Relaxed surfaces of Mg4Ta2O9 (P-3c1)

Miller indices refer to the conventional cell with roughly a = 5.2 Å, c = 14.0 Å. A slab's termination, or an adsorbate's site, needn't be the most stable one. Unless it was free, the lattice is the bulk crystal's, which may come from another functional.

A (0001) slab (8 Mg, 18 O and 4 Ta atoms), relaxed in r2SCAN:
30
Lattice="5.1552 0 0 -2.5776 4.4645 0 0 0 28.4756" pbc="T T F"
Mg 0 2.976 8.079
O 3.479 0.123 8.403
O 0.945 1.39 8.403
O 3.309 2.951 8.403
Ta 0 0 9.236
Mg 2.578 1.488 9.746
O -0.749 1.307 10.722
O 1.82 3.162 10.722
O -1.071 4.46 10.722
Mg 0 2.976 11.605
Ta 0 0 12.222
O 0.738 1.544 13.052
O -1.61 3.054 13.052
O 0.872 4.332 13.052
Mg 2.578 1.488 13.991
Mg 0 2.976 14.484
O 1.706 0.133 15.424
O 4.187 1.411 15.424
O 1.84 2.921 15.424
Ta 0 0 16.253
Mg 2.578 1.488 16.871
O 3.649 0.005 17.754
O 0.758 1.302 17.754
O 3.327 3.157 17.754
Mg 0 2.976 18.729
Ta 0 0 19.239
O -0.731 1.514 20.073
O 1.633 3.074 20.073
O -0.901 4.341 20.073
Mg 2.578 1.488 20.397

A (10-13) slab (32 Mg, 72 O and 16 Ta atoms), relaxed in r2SCAN:
120
Lattice="5.1552 0 0 2.5776 19.3964 0 0 0 31.4501" pbc="T T F"
O 6.176 18.426 7.472
O 3.492 17.299 8.229
Mg 2.578 19.093 8.413
Ta 5.166 17.896 8.889
O 1.695 0.375 9.141
O 4.162 6.902 9.142
Mg 2.598 15.959 9.23
O 5.904 16.243 9.509
O 1.68 5.803 9.973
Mg 2.589 7.618 10.023
O 6.614 18.967 10.059
O 3.234 2.343 10.605
Ta 5.185 6.488 10.592
Mg 2.628 4.27 10.733
O 6.04 8.365 10.719
O 3.432 15.011 10.658
Ta 2.498 0.616 10.988
O 4.341 17.971 10.96
O 4.439 4.796 11.232
Mg 5.081 16.118 11.448
Mg 4.988 2.819 11.499
O 3.682 7.642 11.659
O 5.988 14.022 11.659
Mg 2.513 18.47 11.714
O 0.806 1.1 11.766
O 4.464 10.495 12.157
Ta 2.489 14.648 12.239
O 1.543 3.797 12.339
O 6.933 16.605 12.322
Mg 5.068 12.451 12.37
O 3.469 0.2 12.642
O 5.889 6.727 12.641
Ta 5.177 8.765 12.556
O 3.235 12.94 12.814
Mg 2.707 10.954 13.097
O 4.248 2.935 13.346
Mg 5.121 5.019 13.284
Mg 2.575 7.265 13.305
O 1.718 9.242 13.318
O 4.039 15.73 13.257
Mg 5.097 1.073 13.753
O 3.277 18.512 13.754
Ta 2.509 3.396 13.941
O 6.161 11.931 13.947
O 3.262 5.434 13.968
O 4.211 8.394 14.22
O 6.976 14.863 14.244
Ta 2.579 16.834 14.303
Mg 5.129 19.139 14.438
O 1.776 1.751 14.466
O 1.052 4.54 14.924
O 3.458 11.083 14.942
Mg 2.603 13.142 14.903
Mg 5.151 15.389 14.908
O 6.028 17.355 14.973
O 1.817 7.324 15.371
Mg 2.604 9.251 15.437
O 4.169 0.731 15.555
Ta 5.196 11.554 15.563
O 4.467 13.57 15.57
O 3.266 3.643 15.881
Ta 2.537 5.658 15.887
O 3.564 16.481 15.895
Mg 5.129 7.961 16.013
O 5.916 9.889 16.079
Mg 2.582 1.824 16.542
Mg 5.13 4.071 16.547
O 4.275 6.129 16.508
O 6.68 12.673 16.526
O 4.282 19.254 16.477
O 5.956 15.462 16.984
Mg 5.182 17.47 17.012
Ta 5.153 0.379 17.148
O 0.757 2.35 17.207
O 3.522 8.819 17.23
O 1.572 5.282 17.503
O 4.471 11.779 17.483
Ta 5.224 13.817 17.509
Mg 2.635 16.139 17.698
O 7.033 18.097 17.696
O 6.015 7.97 18.132
Mg 5.158 9.948 18.145
O 3.485 14.278 18.104
O 3.694 1.482 18.193
Mg 2.612 12.194 18.166
Mg 5.026 6.259 18.353
O 4.498 4.272 18.636
O 1.843 10.485 18.809
O 4.264 17.012 18.808
Ta 2.555 8.448 18.895
O 0.799 0.607 19.128
Mg 2.665 4.762 19.08
O 6.189 13.416 19.111
Ta 5.244 2.564 19.211
O 3.269 6.718 19.294
O 6.927 16.113 19.684
Mg 2.642 18.139 19.737
O 1.745 3.191 19.791
O 4.051 9.571 19.791
Mg 2.652 1.095 20.002
Mg 2.745 14.394 19.951
O 3.293 12.417 20.219
Ta 5.235 16.596 20.462
O 5.969 18.637 20.49
O 1.692 8.848 20.731
Mg 5.105 12.942 20.717
O 4.301 2.202 20.793
O 4.499 14.869 20.845
Ta 2.548 10.724 20.859
Mg 5.144 9.594 21.428
O 3.696 17.642 21.391
O 6.053 11.409 21.477
O 1.828 0.969 21.941
Mg 5.135 1.254 22.22
O 3.571 10.311 22.308
O 6.038 16.838 22.309
Ta 5.145 18.713 22.561
Mg 2.577 17.516 23.037
O 6.818 19.31 23.221
O 4.134 18.183 23.978

A (10-11) slab (24 Mg, 54 O and 12 Ta atoms), relaxed in r2SCAN:
90
Lattice="5.1552 0 0 2.5776 14.7228 0 0 0 29.6392" pbc="T T F"
O 3.57 0.165 7.588
Mg 5.131 1.213 8.066
O 1.69 2.17 8.361
O 3.46 4.54 8.726
O 3.468 14.258 8.785
Ta 2.527 0.445 9.06
Mg 5.097 5.424 9.27
O 4.059 1.878 9.571
O 1.269 6.977 9.552
Ta 2.609 3.334 9.826
Mg 2.481 13.281 10.132
Mg 5 8.244 10.155
O 0.91 4.128 10.335
O 3.249 9.016 10.315
O 5.84 13.947 10.405
O 4.129 6.469 10.7
O 1.821 1.537 10.806
O 6.976 11.477 10.789
Ta 2.417 7.237 11.064
Mg 5.177 2.327 11.193
O 3.536 3.728 11.514
Mg 5.265 12.339 11.471
O 6.176 8.733 11.579
O 3.555 13.525 11.805
Ta 2.559 10.136 11.899
Mg 5.099 5.035 12.049
Mg 2.597 0.357 12.147
O 1.746 6.011 12.345
O 4.268 10.845 12.341
O 4.451 1.007 12.6
O 3.266 8.273 12.745
O 0.735 3.31 13.022
O 6.029 13.215 13.095
Mg 5.104 9.067 13.243
Mg 2.574 4.17 13.279
Ta 2.61 13.944 13.406
O 6.762 10.492 13.554
O 1.514 0.623 13.84
O 4.146 5.527 13.781
Mg 2.554 6.982 14.116
Ta 5.169 2.08 14.27
Mg 5.178 11.805 14.313
O 3.456 2.801 14.615
O 5.859 7.709 14.562
O 3.343 12.662 14.616
O 1.7 5.152 15.024
O 4.389 10.015 15.023
O 4.451 0.245 15.077
Mg 2.555 10.871 15.326
Ta 5.142 5.873 15.369
Mg 2.601 0.971 15.524
O 3.641 7.331 15.799
O 1.009 2.427 15.858
O 6.126 12.184 16.085
Ta 5.123 8.732 16.234
Mg 2.581 3.783 16.36
Mg 2.629 13.609 16.396
O 1.704 9.462 16.544
O 4.42 4.644 16.617
O 4.467 14.403 16.894
O 5.86 6.947 17.04
O 3.41 1.942 17.295
O 3.465 11.831 17.299
Mg 2.558 7.597 17.492
Mg 5.212 2.919 17.59
Ta 5.174 12.54 17.741
O 4.178 9.152 17.834
O 1.619 4.225 18.125
O 6.712 13.943 18.06
Mg 2.468 10.337 18.168
Mg 5.134 5.627 18.446
Ta 2.738 0.716 18.575
O 3.335 6.416 18.833
O 1.026 1.485 18.939
O 5.912 11.2 18.85
O 1.893 8.73 19.234
O 4.246 3.826 19.304
O 4.484 13.66 19.325
Mg 5.252 9.395 19.507
Mg 2.733 14.432 19.484
Ta 2.546 4.619 19.813
O 3.886 0.976 20.087
O 1.096 6.075 20.068
Mg 5.213 2.529 20.369
Ta 2.628 7.508 20.58
O 1.695 3.414 20.914
O 4.265 8.418 20.854
O 3.465 5.784 21.278
Mg 5.179 6.741 21.573
O 1.585 7.789 22.051

A (0001) slab (16 Mg, 36 O and 8 Ta atoms), relaxed in r2SCAN with the first 32 atoms held:
60
Lattice="5.1552 0 0 -2.5776 4.4645 0 0 0 42.5052" pbc="T T F"
Mg 2.578 1.488 14.011
Mg 0 2.976 14.465
O 1.709 0.128 15.428
O 4.19 1.416 15.428
O 1.834 2.921 15.428
Ta 0 0 16.24
Mg 2.578 1.488 16.916
O 3.674 0 17.745
O 0.741 1.283 17.745
O -1.837 3.182 17.745
Mg 0 2.976 18.574
Ta 0 0 19.25
O -0.743 1.544 20.062
O 1.612 3.049 20.062
O -0.869 4.336 20.062
Mg 2.578 1.488 21.026
Mg 0 2.976 21.48
O 3.446 0.128 22.443
O 0.965 1.416 22.443
O 3.321 2.921 22.443
Ta 0 0 23.255
Mg 2.578 1.488 23.931
O 1.482 0 24.76
O -0.741 1.283 24.76
O 1.837 3.182 24.76
Mg 0 2.976 25.589
Ta 0 0 26.265
O 0.743 1.544 27.077
O -1.612 3.049 27.077
O 0.869 4.336 27.077
Mg 2.578 1.488 28.04
Mg 0 2.976 28.494
Mg 0 2.976 8.077
O 3.479 0.123 8.402
O 0.945 1.39 8.402
O 3.309 2.951 8.402
Ta 0 0 9.235
Mg 2.578 1.488 9.745
O -0.748 1.307 10.72
O 1.82 3.163 10.72
O -1.071 4.459 10.72
Mg 0 2.976 11.602
Ta 0 0 12.221
O 0.739 1.543 13.051
O -1.611 3.053 13.051
O 0.872 4.333 13.051
O 1.706 0.131 29.454
O 4.189 1.412 29.454
O 1.838 2.922 29.454
Ta 0 0 30.284
Mg 2.578 1.488 30.904
O 3.649 0.005 31.785
O 0.758 1.302 31.785
O 3.326 3.157 31.785
Mg 0 2.976 32.76
Ta 0 0 33.27
O -0.732 1.513 34.104
O 1.633 3.074 34.104
O -0.901 4.342 34.104
Mg 2.578 1.488 34.428
